Relaxed structures from a DFT study of an adlayer of C6H6 on Ru(0001)

They can include metastable forms and reference structures, such as a clean host or a free molecule. Learned potentials proposed many of the starting structures, and made any amorphous part.

A slab (C12H12Ru100), relaxed in rev-vdW-DF2 with the first 50 atoms held:
124
Lattice="13.5531 0 0 -6.7765 11.7373 0 0 0 25" pbc="T T F"
Ru 0 1.565 6
Ru 2.711 1.565 6
Ru 5.421 1.565 6
Ru 8.132 1.565 6
Ru 10.842 1.565 6
Ru -1.355 3.912 6
Ru 1.355 3.912 6
Ru 4.066 3.912 6
Ru 6.777 3.912 6
Ru 9.487 3.912 6
Ru -2.711 6.26 6
Ru 0 6.26 6
Ru 2.711 6.26 6
Ru 5.421 6.26 6
Ru 8.132 6.26 6
Ru -4.066 8.607 6
Ru -1.355 8.607 6
Ru 1.355 8.607 6
Ru 4.066 8.607 6
Ru 6.776 8.607 6
Ru -5.421 10.955 6
Ru -2.711 10.955 6
Ru 0 10.955 6
Ru 2.711 10.955 6
Ru 5.421 10.955 6
Ru 1.355 0.782 8.138
Ru 4.066 0.782 8.138
Ru 6.777 0.782 8.138
Ru 9.487 0.782 8.138
Ru 12.198 0.782 8.138
Ru 0 3.13 8.138
Ru 2.711 3.13 8.138
Ru 5.421 3.13 8.138
Ru 8.132 3.13 8.138
Ru 10.843 3.13 8.138
Ru -1.355 5.477 8.138
Ru 1.355 5.477 8.138
Ru 4.066 5.477 8.138
Ru 6.777 5.477 8.138
Ru 9.487 5.477 8.138
Ru -2.711 7.825 8.138
Ru 0 7.825 8.138
Ru 2.711 7.825 8.138
Ru 5.421 7.825 8.138
Ru 8.132 7.825 8.138
Ru -4.066 10.172 8.138
Ru -1.355 10.172 8.138
Ru 1.355 10.172 8.138
Ru 4.066 10.172 8.138
Ru 6.777 10.172 8.138
Ru 0.001 1.567 10.284
Ru 2.711 1.562 10.274
Ru 5.421 1.56 10.273
Ru 8.131 1.567 10.286
Ru 10.842 1.56 10.276
Ru -1.355 3.912 10.26
Ru 1.355 3.913 10.277
Ru 4.065 3.913 10.263
Ru 6.776 3.912 10.278
Ru 9.486 3.912 10.26
Ru -2.71 6.256 10.28
Ru 0.001 6.259 10.282
Ru 2.716 6.26 10.276
Ru 5.416 6.261 10.276
Ru 8.131 6.261 10.28
Ru -4.062 8.603 10.274
Ru -1.359 8.602 10.275
Ru 1.356 8.607 10.268
Ru 4.066 8.605 10.267
Ru 6.774 8.608 10.268
Ru 2.709 10.95 10.281
Ru -5.419 10.957 10.277
Ru -2.711 10.958 10.25
Ru -0.002 10.957 10.276
Ru 5.424 10.95 10.279
Ru 9.48 0.739 12.329
Ru 12.21 0.739 12.328
Ru 0.035 3.12 12.325
Ru 8.097 3.124 12.326
Ru 2.704 3.173 12.329
Ru 5.427 3.172 12.327
Ru 1.392 5.489 12.332
Ru 4.068 5.47 12.343
Ru 6.744 5.49 12.33
Ru -2.711 7.812 12.327
Ru 0.052 7.823 12.323
Ru 2.711 7.827 12.34
Ru 5.421 7.826 12.34
Ru 8.08 7.825 12.321
Ru 1.388 10.157 12.334
Ru 4.068 10.169 12.34
Ru 6.748 10.157 12.335
Ru 1.313 0.805 12.352
Ru 4.068 0.832 12.383
Ru 6.821 0.803 12.351
Ru 10.846 3.064 12.415
Ru -1.311 5.501 12.433
Ru 9.443 5.504 12.436
Ru -4.093 10.154 12.376
Ru -1.325 10.155 12.374
C 2.821 0.034 14.451
C 5.299 0.03 14.452
C 4.061 0.764 14.53
C 10.13 3.373 14.511
C 11.561 3.375 14.511
C -1.262 4.64 14.516
C 9.397 4.636 14.516
C -1.978 5.88 14.534
C 10.11 5.878 14.534
C -2.721 9.625 14.493
C -3.976 10.329 14.528
C -1.461 10.325 14.525
H 1.897 0.568 14.722
H 6.224 0.562 14.722
H -2.723 8.577 14.809
H 4.063 1.78 14.93
H 9.614 2.49 14.895
H 12.079 2.493 14.895
H -0.241 4.63 14.905
H 8.377 4.623 14.907
H -4.854 9.835 14.95
H -1.466 6.749 14.955
H 9.597 6.745 14.958
H -0.586 9.829 14.952

A slab (C18H18Ru100), relaxed in rev-vdW-DF2 with the first 50 atoms held:
136
Lattice="13.5531 0 0 -6.7765 11.7373 0 0 0 25" pbc="T T F"
Ru 0 1.565 6
Ru 2.711 1.565 6
Ru 5.421 1.565 6
Ru 8.132 1.565 6
Ru 10.842 1.565 6
Ru -1.355 3.912 6
Ru 1.355 3.912 6
Ru 4.066 3.912 6
Ru 6.777 3.912 6
Ru 9.487 3.912 6
Ru -2.711 6.26 6
Ru 0 6.26 6
Ru 2.711 6.26 6
Ru 5.421 6.26 6
Ru 8.132 6.26 6
Ru -4.066 8.607 6
Ru -1.355 8.607 6
Ru 1.355 8.607 6
Ru 4.066 8.607 6
Ru 6.776 8.607 6
Ru -5.421 10.955 6
Ru -2.711 10.955 6
Ru 0 10.955 6
Ru 2.711 10.955 6
Ru 5.421 10.955 6
Ru 1.355 0.782 8.138
Ru 4.066 0.782 8.138
Ru 6.777 0.782 8.138
Ru 9.487 0.782 8.138
Ru 12.198 0.782 8.138
Ru 0 3.13 8.138
Ru 2.711 3.13 8.138
Ru 5.421 3.13 8.138
Ru 8.132 3.13 8.138
Ru 10.843 3.13 8.138
Ru -1.355 5.477 8.138
Ru 1.355 5.477 8.138
Ru 4.066 5.477 8.138
Ru 6.777 5.477 8.138
Ru 9.487 5.477 8.138
Ru -2.711 7.825 8.138
Ru 0 7.825 8.138
Ru 2.711 7.825 8.138
Ru 5.421 7.825 8.138
Ru 8.132 7.825 8.138
Ru -4.066 10.172 8.138
Ru -1.355 10.172 8.138
Ru 1.355 10.172 8.138
Ru 4.066 10.172 8.138
Ru 6.777 10.172 8.138
Ru 0.002 1.572 10.257
Ru 2.709 1.567 10.264
Ru 5.42 1.561 10.283
Ru 8.131 1.561 10.278
Ru 10.846 1.566 10.277
Ru -1.353 3.911 10.278
Ru 1.355 3.908 10.263
Ru 4.066 3.917 10.277
Ru 6.779 3.915 10.278
Ru 9.484 3.915 10.277
Ru -2.713 6.265 10.284
Ru 0.003 6.258 10.277
Ru 2.71 6.259 10.28
Ru 5.425 6.261 10.264
Ru 8.127 6.256 10.257
Ru -4.062 8.605 10.284
Ru -1.353 8.608 10.263
Ru 1.352 8.611 10.264
Ru 4.062 8.606 10.275
Ru 6.776 8.605 10.263
Ru -5.425 10.952 10.285
Ru -2.711 10.958 10.283
Ru 0.004 10.95 10.258
Ru 2.707 10.954 10.279
Ru 5.427 10.955 10.283
Ru 4.074 0.793 12.316
Ru 6.776 0.809 12.322
Ru 9.518 0.806 12.33
Ru 12.177 0.769 12.321
Ru 5.45 3.102 12.315
Ru 8.143 3.091 12.331
Ru 10.806 3.14 12.329
Ru -1.388 5.469 12.315
Ru 1.374 5.473 12.313
Ru 4.058 5.493 12.314
Ru 9.514 5.463 12.321
Ru -2.7 7.813 12.32
Ru 2.704 7.81 12.31
Ru -4.063 10.171 12.308
Ru 4.077 10.205 12.315
Ru 6.763 10.17 12.321
Ru 1.359 0.734 12.433
Ru 2.765 3.149 12.437
Ru -0.046 3.157 12.432
Ru 6.78 5.423 12.428
Ru 0 7.769 12.435
Ru 8.175 7.846 12.431
Ru 5.377 7.857 12.438
Ru -1.399 10.195 12.439
Ru 1.404 10.195 12.43
C 0.616 1.114 14.519
C 2.048 1.089 14.526
C 2.8 2.344 14.525
C -0.096 2.392 14.518
C 0.642 3.621 14.513
C 2.105 3.597 14.522
C 6.033 5.785 14.511
C 7.466 5.76 14.518
C 8.218 7.014 14.518
C 5.323 7.065 14.523
C -0.719 8.132 14.524
C 0.714 8.114 14.521
C 6.062 8.293 14.524
C 7.525 8.268 14.524
C -1.435 9.408 14.526
C 1.461 9.373 14.514
C -0.703 10.639 14.522
C 0.76 10.623 14.519
H 0.079 0.248 14.915
H 2.548 0.207 14.936
H 3.816 2.318 14.929
H -1.113 2.399 14.917
H 0.151 4.514 14.911
H 2.617 4.472 14.931
H 5.504 4.914 14.908
H 7.967 4.874 14.915
H 9.236 6.981 14.913
H 4.31 7.072 14.933
H 1.22 7.234 14.928
H -1.244 7.263 14.927
H 8.04 9.141 14.934
H 5.578 9.186 14.929
H -2.448 9.411 14.938
H 2.48 9.355 14.91
H -1.187 11.534 14.921
H 1.272 11.502 14.915

A slab (C18H18Ru100), relaxed in rev-vdW-DF2 with the first 50 atoms held:
136
Lattice="13.5531 0 0 -6.7765 11.7373 0 0 0 25" pbc="T T F"
Ru 0 1.565 6
Ru 2.711 1.565 6
Ru 5.421 1.565 6
Ru 8.132 1.565 6
Ru 10.842 1.565 6
Ru -1.355 3.912 6
Ru 1.355 3.912 6
Ru 4.066 3.912 6
Ru 6.777 3.912 6
Ru 9.487 3.912 6
Ru -2.711 6.26 6
Ru 0 6.26 6
Ru 2.711 6.26 6
Ru 5.421 6.26 6
Ru 8.132 6.26 6
Ru -4.066 8.607 6
Ru -1.355 8.607 6
Ru 1.355 8.607 6
Ru 4.066 8.607 6
Ru 6.776 8.607 6
Ru -5.421 10.955 6
Ru -2.711 10.955 6
Ru 0 10.955 6
Ru 2.711 10.955 6
Ru 5.421 10.955 6
Ru 1.355 0.782 8.138
Ru 4.066 0.782 8.138
Ru 6.777 0.782 8.138
Ru 9.487 0.782 8.138
Ru 12.198 0.782 8.138
Ru 0 3.13 8.138
Ru 2.711 3.13 8.138
Ru 5.421 3.13 8.138
Ru 8.132 3.13 8.138
Ru 10.843 3.13 8.138
Ru -1.355 5.477 8.138
Ru 1.355 5.477 8.138
Ru 4.066 5.477 8.138
Ru 6.777 5.477 8.138
Ru 9.487 5.477 8.138
Ru -2.711 7.825 8.138
Ru 0 7.825 8.138
Ru 2.711 7.825 8.138
Ru 5.421 7.825 8.138
Ru 8.132 7.825 8.138
Ru -4.066 10.172 8.138
Ru -1.355 10.172 8.138
Ru 1.355 10.172 8.138
Ru 4.066 10.172 8.138
Ru 6.777 10.172 8.138
Ru -2.712 10.958 10.246
Ru -0.001 1.568 10.281
Ru 2.711 1.561 10.277
Ru 5.422 1.557 10.276
Ru 8.133 1.568 10.283
Ru 10.843 1.565 10.274
Ru -1.36 3.91 10.261
Ru 1.355 3.917 10.279
Ru 4.065 3.912 10.262
Ru 6.775 3.913 10.279
Ru 9.492 3.909 10.26
Ru -2.711 6.253 10.278
Ru 0.003 6.257 10.282
Ru 2.715 6.262 10.265
Ru 5.415 6.262 10.267
Ru 8.128 6.258 10.279
Ru -4.06 8.6 10.278
Ru -1.363 8.602 10.28
Ru 1.353 8.607 10.267
Ru 4.065 8.602 10.259
Ru 6.776 8.607 10.268
Ru 2.712 10.949 10.282
Ru 5.422 10.947 10.282
Ru -5.418 10.957 10.281
Ru -0.002 10.96 10.277
Ru 9.48 0.741 12.325
Ru 12.212 0.741 12.325
Ru 0.034 3.121 12.321
Ru 2.692 3.142 12.314
Ru 5.439 3.136 12.314
Ru 8.096 3.124 12.322
Ru 1.363 5.466 12.318
Ru 6.771 5.465 12.313
Ru -2.712 7.809 12.327
Ru 0.015 7.834 12.308
Ru 8.113 7.832 12.307
Ru 1.364 10.179 12.32
Ru 4.065 10.198 12.325
Ru 6.771 10.18 12.323
Ru 1.309 0.809 12.351
Ru 4.062 0.825 12.383
Ru 6.828 0.803 12.353
Ru 10.847 3.063 12.422
Ru 4.07 5.42 12.446
Ru -1.315 5.505 12.441
Ru 9.442 5.505 12.443
Ru 5.466 7.85 12.444
Ru 2.661 7.853 12.446
Ru -4.09 10.151 12.382
Ru -1.328 10.161 12.371
C 2.841 0.079 14.458
C 4.111 0.752 14.531
C 10.13 3.366 14.511
C 11.562 3.38 14.513
C 9.388 4.624 14.516
C -1.272 4.652 14.522
C 3.345 5.777 14.532
C 4.777 5.781 14.535
C -1.998 5.887 14.537
C 10.09 5.872 14.539
C 2.61 7.042 14.53
C 5.505 7.05 14.533
C 3.324 8.284 14.533
C 4.786 8.287 14.532
C -2.798 9.616 14.495
C -1.507 10.261 14.525
C -4.017 10.375 14.534
C -1.46 11.701 14.454
H 6.264 0.455 14.722
H 1.941 0.652 14.726
H -2.845 8.57 14.808
H 4.162 1.767 14.932
H 9.62 2.479 14.894
H 12.088 2.502 14.896
H -0.254 4.645 14.918
H 8.367 4.598 14.908
H 2.83 4.9 14.931
H 5.296 4.907 14.936
H 1.593 7.03 14.931
H 6.522 7.043 14.935
H 2.824 9.171 14.928
H 5.281 9.178 14.926
H 9.574 6.735 14.969
H -1.5 6.763 14.962
H -0.656 9.725 14.951
H -4.919 9.922 14.951

A slab (C18H18Ru100), relaxed in rev-vdW-DF2 with the first 50 atoms held:
136
Lattice="13.5531 0 0 -6.7765 11.7373 0 0 0 25" pbc="T T F"
Ru 0 1.565 6
Ru 2.711 1.565 6
Ru 5.421 1.565 6
Ru 8.132 1.565 6
Ru 10.842 1.565 6
Ru -1.355 3.912 6
Ru 1.355 3.912 6
Ru 4.066 3.912 6
Ru 6.777 3.912 6
Ru 9.487 3.912 6
Ru -2.711 6.26 6
Ru 0 6.26 6
Ru 2.711 6.26 6
Ru 5.421 6.26 6
Ru 8.132 6.26 6
Ru -4.066 8.607 6
Ru -1.355 8.607 6
Ru 1.355 8.607 6
Ru 4.066 8.607 6
Ru 6.776 8.607 6
Ru -5.421 10.955 6
Ru -2.711 10.955 6
Ru 0 10.955 6
Ru 2.711 10.955 6
Ru 5.421 10.955 6
Ru 1.355 0.782 8.138
Ru 4.066 0.782 8.138
Ru 6.777 0.782 8.138
Ru 9.487 0.782 8.138
Ru 12.198 0.782 8.138
Ru 0 3.13 8.138
Ru 2.711 3.13 8.138
Ru 5.421 3.13 8.138
Ru 8.132 3.13 8.138
Ru 10.843 3.13 8.138
Ru -1.355 5.477 8.138
Ru 1.355 5.477 8.138
Ru 4.066 5.477 8.138
Ru 6.777 5.477 8.138
Ru 9.487 5.477 8.138
Ru -2.711 7.825 8.138
Ru 0 7.825 8.138
Ru 2.711 7.825 8.138
Ru 5.421 7.825 8.138
Ru 8.132 7.825 8.138
Ru -4.066 10.172 8.138
Ru -1.355 10.172 8.138
Ru 1.355 10.172 8.138
Ru 4.066 10.172 8.138
Ru 6.777 10.172 8.138
Ru -0.003 1.571 10.263
Ru 2.707 1.567 10.26
Ru 5.42 1.562 10.265
Ru 8.134 1.567 10.267
Ru 10.845 1.567 10.264
Ru -1.353 3.911 10.283
Ru 1.349 3.911 10.262
Ru 4.071 3.913 10.281
Ru 6.772 3.91 10.283
Ru 9.491 3.914 10.269
Ru -2.711 6.256 10.269
Ru 0 6.255 10.264
Ru 2.715 6.258 10.282
Ru 5.423 6.265 10.258
Ru 8.128 6.264 10.281
Ru -4.066 8.612 10.283
Ru -1.356 8.604 10.267
Ru 1.35 8.611 10.281
Ru 4.066 8.607 10.271
Ru 6.771 8.603 10.258
Ru -5.418 10.95 10.281
Ru -2.707 10.956 10.265
Ru -0.001 10.957 10.258
Ru 2.705 10.957 10.282
Ru 5.425 10.952 10.283
Ru 12.197 0.742 12.318
Ru 1.348 0.771 12.311
Ru 9.499 0.777 12.32
Ru 2.72 3.14 12.312
Ru 5.408 3.128 12.318
Ru 8.147 3.112 12.307
Ru 1.39 5.496 12.318
Ru 4.046 5.457 12.323
Ru 9.489 5.477 12.304
Ru -2.688 7.823 12.307
Ru 0.01 7.815 12.32
Ru 2.674 7.835 12.323
Ru -4.071 10.187 12.318
Ru 1.382 10.156 12.323
Ru 4.039 10.197 12.325
Ru 6.784 10.2 12.323
Ru 4.013 0.809 12.445
Ru 6.826 0.808 12.437
Ru 0.03 3.116 12.428
Ru 10.825 3.111 12.445
Ru 6.786 5.427 12.438
Ru -1.352 5.502 12.446
Ru 8.176 7.847 12.437
Ru 5.362 7.856 12.423
Ru -1.346 10.116 12.436
C 6.873 0.032 14.527
C 4.671 1.231 14.531
C 6.134 1.258 14.524
C -0.554 2.646 14.542
C 11.54 2.626 14.543
C 0.144 3.892 14.54
C -0.6 5.148 14.545
C 6.032 5.8 14.518
C 7.464 5.827 14.529
C 5.278 7.051 14.509
C 8.173 7.108 14.532
C 5.97 8.306 14.512
C 7.431 8.333 14.514
C -2.042 10.461 14.527
C -0.611 10.49 14.524
C -2.797 11.713 14.528
C 10.809 3.854 14.559
C -2.029 5.13 14.557
H 7.891 0.038 14.923
H 11.05 1.722 14.914
H -0.038 1.754 14.906
H 4.155 2.104 14.937
H 6.619 2.153 14.922
H 1.176 3.916 14.9
H 5.528 4.917 14.92
H -0.084 6.035 14.921
H 4.255 7.024 14.891
H 5.449 9.184 14.902
H 7.91 9.234 14.908
H -2.54 9.575 14.931
H -0.072 9.622 14.912
H -3.814 11.685 14.927
H 9.796 3.842 14.967
H 7.985 4.965 14.953
H -2.548 6.001 14.963
H 9.177 7.127 14.963

A slab (C18H18Ru100), relaxed in rev-vdW-DF2 with the first 50 atoms held:
136
Lattice="13.5531 0 0 -6.7765 11.7373 0 0 0 25" pbc="T T F"
Ru 0 1.565 6
Ru 2.711 1.565 6
Ru 5.421 1.565 6
Ru 8.132 1.565 6
Ru 10.842 1.565 6
Ru -1.355 3.912 6
Ru 1.355 3.912 6
Ru 4.066 3.912 6
Ru 6.777 3.912 6
Ru 9.487 3.912 6
Ru -2.711 6.26 6
Ru 0 6.26 6
Ru 2.711 6.26 6
Ru 5.421 6.26 6
Ru 8.132 6.26 6
Ru -4.066 8.607 6
Ru -1.355 8.607 6
Ru 1.355 8.607 6
Ru 4.066 8.607 6
Ru 6.776 8.607 6
Ru -5.421 10.955 6
Ru -2.711 10.955 6
Ru 0 10.955 6
Ru 2.711 10.955 6
Ru 5.421 10.955 6
Ru 1.355 0.782 8.138
Ru 4.066 0.782 8.138
Ru 6.777 0.782 8.138
Ru 9.487 0.782 8.138
Ru 12.198 0.782 8.138
Ru 0 3.13 8.138
Ru 2.711 3.13 8.138
Ru 5.421 3.13 8.138
Ru 8.132 3.13 8.138
Ru 10.843 3.13 8.138
Ru -1.355 5.477 8.138
Ru 1.355 5.477 8.138
Ru 4.066 5.477 8.138
Ru 6.777 5.477 8.138
Ru 9.487 5.477 8.138
Ru -2.711 7.825 8.138
Ru 0 7.825 8.138
Ru 2.711 7.825 8.138
Ru 5.421 7.825 8.138
Ru 8.132 7.825 8.138
Ru -4.066 10.172 8.138
Ru -1.355 10.172 8.138
Ru 1.355 10.172 8.138
Ru 4.066 10.172 8.138
Ru 6.777 10.172 8.138
Ru -0.003 1.572 10.264
Ru 2.707 1.567 10.26
Ru 5.42 1.562 10.265
Ru 8.134 1.567 10.267
Ru 10.846 1.565 10.263
Ru -1.353 3.912 10.282
Ru 1.35 3.912 10.262
Ru 4.072 3.913 10.281
Ru 6.773 3.91 10.284
Ru 9.491 3.914 10.271
Ru -2.712 6.257 10.268
Ru -0.002 6.255 10.265
Ru 2.715 6.258 10.282
Ru 5.424 6.264 10.258
Ru 8.128 6.264 10.28
Ru -4.066 8.613 10.283
Ru -1.356 8.605 10.267
Ru 1.35 8.611 10.282
Ru 4.066 8.607 10.271
Ru 6.769 8.604 10.258
Ru -5.419 10.951 10.282
Ru -2.708 10.957 10.265
Ru -0.002 10.956 10.258
Ru 2.705 10.956 10.281
Ru 5.425 10.952 10.283
Ru 12.195 0.741 12.319
Ru 1.348 0.772 12.312
Ru 9.497 0.776 12.319
Ru 2.721 3.141 12.31
Ru 5.407 3.128 12.318
Ru 8.148 3.112 12.308
Ru 1.392 5.495 12.318
Ru 4.046 5.458 12.322
Ru 9.489 5.479 12.304
Ru -2.688 7.825 12.307
Ru 0.01 7.814 12.321
Ru 2.674 7.835 12.324
Ru -4.07 10.187 12.317
Ru 1.382 10.157 12.323
Ru 4.039 10.196 12.324
Ru 6.785 10.201 12.323
Ru 4.014 0.812 12.444
Ru 6.827 0.807 12.437
Ru 0.033 3.12 12.427
Ru 10.829 3.106 12.441
Ru 6.788 5.427 12.44
Ru -1.358 5.502 12.448
Ru 8.176 7.849 12.435
Ru 5.362 7.854 12.423
Ru -1.348 10.117 12.437
C 6.872 0.021 14.527
C 4.684 1.243 14.53
C 6.146 1.255 14.524
C 11.594 2.595 14.536
C -0.502 2.676 14.544
C 0.14 3.951 14.537
C -0.655 5.176 14.55
C 6.048 5.796 14.521
C 7.48 5.837 14.529
C 5.283 7.042 14.509
C 8.176 7.125 14.532
C 5.962 8.303 14.512
C 7.423 8.343 14.511
C -2.057 10.473 14.526
C -0.625 10.487 14.526
C -2.798 11.734 14.528
C 10.809 3.789 14.56
C -2.082 5.093 14.555
H 7.891 0.017 14.92
H 11.142 1.667 14.896
H 0.049 1.808 14.914
H 4.176 2.123 14.932
H 6.641 2.145 14.923
H 1.173 4.019 14.889
H 5.551 4.911 14.926
H -0.178 6.08 14.935
H 4.259 7.005 14.891
H 5.435 9.176 14.903
H 7.895 9.249 14.902
H -2.564 9.592 14.929
H -0.096 9.614 14.916
H -3.815 11.716 14.929
H 9.799 3.734 14.973
H 8.011 4.981 14.953
H -2.64 5.943 14.953
H 9.179 7.155 14.964

A slab (C24H24Ru100), relaxed in rev-vdW-DF2 with the first 50 atoms held:
148
Lattice="13.5531 0 0 -6.7765 11.7373 0 0 0 25" pbc="T T F"
Ru 0 1.565 6
Ru 2.711 1.565 6
Ru 5.421 1.565 6
Ru 8.132 1.565 6
Ru 10.842 1.565 6
Ru -1.355 3.912 6
Ru 1.355 3.912 6
Ru 4.066 3.912 6
Ru 6.777 3.912 6
Ru 9.487 3.912 6
Ru -2.711 6.26 6
Ru 0 6.26 6
Ru 2.711 6.26 6
Ru 5.421 6.26 6
Ru 8.132 6.26 6
Ru -4.066 8.607 6
Ru -1.355 8.607 6
Ru 1.355 8.607 6
Ru 4.066 8.607 6
Ru 6.776 8.607 6
Ru -5.421 10.955 6
Ru -2.711 10.955 6
Ru 0 10.955 6
Ru 2.711 10.955 6
Ru 5.421 10.955 6
Ru 1.355 0.782 8.138
Ru 4.066 0.782 8.138
Ru 6.777 0.782 8.138
Ru 9.487 0.782 8.138
Ru 12.198 0.782 8.138
Ru 0 3.13 8.138
Ru 2.711 3.13 8.138
Ru 5.421 3.13 8.138
Ru 8.132 3.13 8.138
Ru 10.843 3.13 8.138
Ru -1.355 5.477 8.138
Ru 1.355 5.477 8.138
Ru 4.066 5.477 8.138
Ru 6.777 5.477 8.138
Ru 9.487 5.477 8.138
Ru -2.711 7.825 8.138
Ru 0 7.825 8.138
Ru 2.711 7.825 8.138
Ru 5.421 7.825 8.138
Ru 8.132 7.825 8.138
Ru -4.066 10.172 8.138
Ru -1.355 10.172 8.138
Ru 1.355 10.172 8.138
Ru 4.066 10.172 8.138
Ru 6.777 10.172 8.138
Ru 9.486 3.913 10.243
Ru 0.01 1.575 10.288
Ru 2.713 1.56 10.271
Ru 5.426 1.553 10.289
Ru 8.13 1.553 10.263
Ru 10.858 1.567 10.271
Ru -1.343 3.916 10.264
Ru 1.361 3.905 10.266
Ru 4.068 3.918 10.27
Ru 6.771 3.899 10.269
Ru -2.718 6.274 10.27
Ru -0.003 6.26 10.259
Ru 2.731 6.258 10.276
Ru 5.424 6.259 10.26
Ru 8.126 6.268 10.261
Ru -4.078 8.611 10.288
Ru -1.354 8.605 10.268
Ru 1.344 8.593 10.277
Ru 4.059 8.624 10.275
Ru 6.782 8.616 10.265
Ru -5.419 10.961 10.273
Ru -2.714 10.954 10.27
Ru -0.009 10.956 10.266
Ru 2.711 10.958 10.258
Ru 5.418 10.956 10.269
Ru 12.201 0.814 12.316
Ru 2.729 3.128 12.314
Ru 5.45 3.114 12.315
Ru 8.162 3.127 12.295
Ru 10.829 3.156 12.296
Ru 9.475 5.453 12.296
Ru -2.738 7.81 12.317
Ru 2.713 7.825 12.3
Ru -1.362 10.157 12.313
Ru 6.772 10.187 12.314
Ru 1.329 0.836 12.435
Ru 4.128 0.778 12.43
Ru 6.84 0.784 12.394
Ru 9.533 0.84 12.38
Ru -0.03 3.183 12.392
Ru 6.81 5.41 12.378
Ru -1.424 5.488 12.378
Ru 1.407 5.484 12.38
Ru 4.119 5.474 12.379
Ru -0.024 7.787 12.377
Ru 8.105 7.774 12.389
Ru 5.392 7.863 12.38
Ru -4.093 10.127 12.431
Ru 1.339 10.128 12.383
Ru 4.046 10.213 12.373
C 1.274 0.099 14.518
C 10.227 0.285 14.491
C 7.702 0.398 14.469
C 9.016 1.041 14.524
C 3.522 1.213 14.513
C 2.063 1.297 14.507
C -0.113 4.109 14.468
C 1.15 4.845 14.507
C -1.327 4.926 14.52
C 6.02 5.104 14.495
C 4.738 5.812 14.47
C 7.275 5.785 14.518
C 1.191 6.273 14.49
C -1.28 6.353 14.494
C -0.022 7.099 14.47
C 7.367 7.245 14.467
C 4.839 7.276 14.492
C 6.093 7.962 14.504
C 2.143 9.924 14.492
C -3.414 10.447 14.515
C -4.845 10.531 14.51
C 3.466 10.559 14.468
C 0.928 10.675 14.512
C -2.612 11.669 14.507
H 11.147 0.794 14.805
H 6.01 4.055 14.815
H -2.181 6.893 14.811
H 0.266 0.15 14.942
H 4.071 2.062 14.931
H 9.06 2.078 14.87
H 1.619 2.197 14.934
H 2.038 4.316 14.866
H -2.246 4.444 14.867
H 8.156 5.234 14.859
H 2.109 6.741 14.852
H 3.972 7.831 14.858
H 2.09 8.894 14.854
H 6.101 8.996 14.864
H -2.953 9.547 14.933
H -5.401 9.696 14.936
H 0.025 10.173 14.873
H -1.61 11.604 14.933
H 6.905 0.914 15.023
H -0.159 3.165 15.03
H 8.202 7.681 15.033
H 3.942 5.372 15.086
H 0.001 8.01 15.083
H 4.243 10.083 15.08
